Relaxed structures: Pnma CaSnO3(001) on P42/mnm SnO2(100)

1 cell of CaSnO3(001) on 3 of SnO2(100), with [100] along [01-1]; the film is strained by +3.3% and −1.3% in the plane and −0.7% along its normal. The learned potential PET-MAD placed the film on the substrate, for up to three pairs of terminations. DFT then relaxed up to 6 Å on each side of the interface, with the rest of the substrate held and the rest of the film rigid, and the same atoms of each slab alone.

The interface (14 Ca, 90 O and 38 Sn atoms), relaxed in r2SCAN+rVV10:
142
Lattice="3.2048 4.7519 0 -6.4097 4.7519 0 0 0 51.2" pbc="T T F"
O -0.001 1.725 6.744
O -3.206 6.477 6.744
O -0.001 6.477 6.744
Sn -1.603 2.321 7.778
Sn -4.808 7.073 7.778
Sn -1.603 7.073 7.778
O -3.205 3.425 8.637
O 0 3.425 8.637
O -3.205 8.177 8.637
O -4.809 5.725 9.295
O -1.604 5.725 9.295
O 1.601 5.725 9.295
Sn -0.001 0.005 10.18
Sn -3.206 4.757 10.18
Sn -0.001 4.757 10.18
O -4.809 3.822 11.088
O -1.604 3.822 11.088
O 1.601 3.822 11.088
O 0 1.451 11.639
O -3.205 6.203 11.639
O 0 6.203 11.639
Sn -1.602 2.376 12.552
Sn 1.602 2.376 12.552
Sn -1.602 7.128 12.552
O -3.205 3.299 13.476
O 0 3.3 13.476
O -3.205 8.052 13.476
O -4.807 5.676 14.004
O -1.602 5.676 14.004
O 1.602 5.676 14.004
Sn 0 0 14.928
Sn -3.205 4.752 14.928
Sn 0 4.752 14.928
O -4.807 3.828 15.851
O -1.602 3.828 15.851
O 1.602 3.828 15.851
O 0 1.452 16.38
O -3.205 6.204 16.38
O 0 6.204 16.38
Sn -1.602 2.376 17.304
Sn 1.602 2.376 17.304
Sn -1.602 7.128 17.304
O -3.205 3.299 18.227
O 0 3.3 18.227
O -3.205 8.052 18.227
O -4.807 5.676 18.756
O -1.602 5.676 18.756
O 1.602 5.676 18.756
Sn 0 0 19.68
Sn -3.205 4.752 19.68
Sn 0 4.752 19.68
O -4.805 3.823 20.592
O -1.602 3.827 20.593
O 1.599 3.814 20.574
O -3.214 6.196 21.139
O -0.005 6.199 21.141
O 0.014 1.427 21.163
Sn -1.587 2.389 22.038
Sn -4.801 7.132 22.059
Sn -1.623 7.135 22.053
O -3.204 3.292 22.937
O -3.237 8.148 22.896
O 0.031 3.333 22.951
O -1.658 5.739 23.543
O 1.594 5.723 23.505
O -4.721 5.71 23.607
Sn 0.023 0.04 24.409
Sn -0.013 4.841 24.392
Sn -3.188 4.596 24.465
O -1.823 8.159 25.154
O -1.472 3.814 25.251
O 1.56 4.059 25.514
O 0.05 1.403 25.918
O -3.517 5.044 26.414
O 0.06 6.315 26.37
Ca -4.568 6.976 27.025
Sn 1.84 5.463 27.133
Sn -1.313 7.982 27.118
Ca -1.493 4.306 27.403
O -3.104 8.775 27.751
O 0.621 4.274 28.263
O -1.844 6.354 28.356
O -1.09 2.05 28.673
O -3.501 3.825 28.82
O -4.728 6.461 29.324
Ca 0.09 6.453 29.809
Sn 0.245 3.109 29.896
Sn -2.966 5.535 29.884
Ca -5.969 4.5 29.962
O -1.227 4.499 30.425
O 1.553 4.299 30.964
O -2.4 7.171 31.005
O -0.055 1.918 31.539
O -3.96 4.797 31.547
O -2.842 2.119 32.063
Ca -4.383 6.941 32.536
Sn 1.84 5.501 32.619
Sn -1.365 7.877 32.619
Ca -1.553 4.063 32.701
O -3.092 8.885 33.174
O 0.532 4.33 33.697
O -1.972 6.205 33.691
O -1.072 1.957 34.275
O -3.578 3.829 34.284
O -4.694 6.509 34.798
Ca 0.05 6.438 35.274
Sn 0.238 3.125 35.354
Ca -5.986 4.564 35.436
Sn -2.968 5.501 35.355
O -1.241 4.494 35.911
O 1.545 4.297 36.433
O -2.357 7.173 36.427
O -0.055 1.918 37.011
O -3.96 4.797 37.019
O -2.842 2.119 37.534
Ca -4.383 6.941 38.008
Sn 1.84 5.501 38.09
Sn -1.365 7.877 38.091
Ca -1.553 4.063 38.173
O -3.092 8.885 38.646
O 0.532 4.33 39.168
O -1.972 6.205 39.163
O -1.064 1.997 39.733
O -3.548 3.857 39.743
O -4.694 6.509 40.293
Ca -5.955 4.593 40.843
Sn -2.959 5.521 40.848
Ca 0.075 6.475 40.753
Sn 0.242 3.136 40.853
O -1.205 4.551 41.429
O 1.57 4.423 41.719
O -2.202 7.238 41.701
O -0.134 1.933 42.518
O -3.894 4.755 42.551
O -2.774 2.253 43.407
Sn 1.791 5.347 43.492
Sn -1.531 7.825 43.502
Ca -1.493 4.298 43.697
Ca -4.671 6.61 43.947
O -6.002 4.595 44.19
O 0.664 4.036 44.42
O -2.389 6.338 44.449

The strained slab of Pnma CaSnO3(001) alone (14 Ca, 42 O and 14 Sn atoms), relaxed in r2SCAN+rVV10:
70
Lattice="3.2048 4.7519 0 -6.4097 4.7519 0 0 0 32" pbc="T T F"
O -0.189 2.212 6.941
O -3.547 4.662 6.912
O 0.077 6.425 7.184
Ca -1.262 4.397 7.411
Ca -4.435 6.705 7.654
Sn 1.891 5.664 7.87
Sn -1.199 7.937 7.864
O -3.152 8.763 7.976
O 0.61 4.333 8.843
O -2.04 6.26 8.809
O -1.094 1.842 9.636
O -3.727 3.775 9.656
O -4.728 6.46 9.925
Sn 0.234 3.122 10.503
Sn -2.976 5.489 10.51
Ca 0.02 6.409 10.508
Ca -6.007 4.533 10.602
O -1.237 4.504 11.063
O 1.541 4.26 11.62
O -2.386 7.153 11.61
O -0.055 1.924 12.185
O -3.959 4.803 12.194
O -2.842 2.125 12.709
Ca -4.383 6.946 13.182
Ca -1.552 4.069 13.347
Sn 1.841 5.507 13.265
Sn -1.364 7.883 13.266
O -3.091 8.89 13.82
O 0.533 4.336 14.343
O -1.972 6.211 14.337
O -1.072 1.963 14.921
O -3.577 3.835 14.93
O -4.693 6.515 15.444
Ca 0.051 6.444 15.921
Sn 0.238 3.131 16.001
Sn -2.967 5.507 16.001
Ca -5.985 4.57 16.082
O -1.24 4.5 16.557
O 1.546 4.303 17.079
O -2.357 7.179 17.073
O -0.055 1.924 17.657
O -3.959 4.803 17.665
O -2.842 2.125 18.181
Sn 1.841 5.507 18.736
Ca -4.383 6.946 18.654
Sn -1.364 7.883 18.737
Ca -1.552 4.069 18.819
O -3.091 8.89 19.292
O 0.533 4.336 19.814
O -1.972 6.211 19.809
O -1.063 2.003 20.379
O -3.547 3.863 20.389
O -4.694 6.515 20.939
Ca 0.075 6.481 21.399
Sn 0.243 3.141 21.5
Ca -5.954 4.599 21.489
Sn -2.958 5.527 21.494
O -1.204 4.557 22.076
O -2.201 7.244 22.347
O 1.571 4.429 22.366
O -0.134 1.938 23.164
O -3.894 4.761 23.197
O -2.773 2.259 24.053
Sn 1.791 5.353 24.138
Sn -1.53 7.831 24.148
Ca -1.493 4.304 24.343
Ca -4.67 6.616 24.594
O -6.002 4.601 24.837
O 0.665 4.042 25.066
O -2.388 6.344 25.095
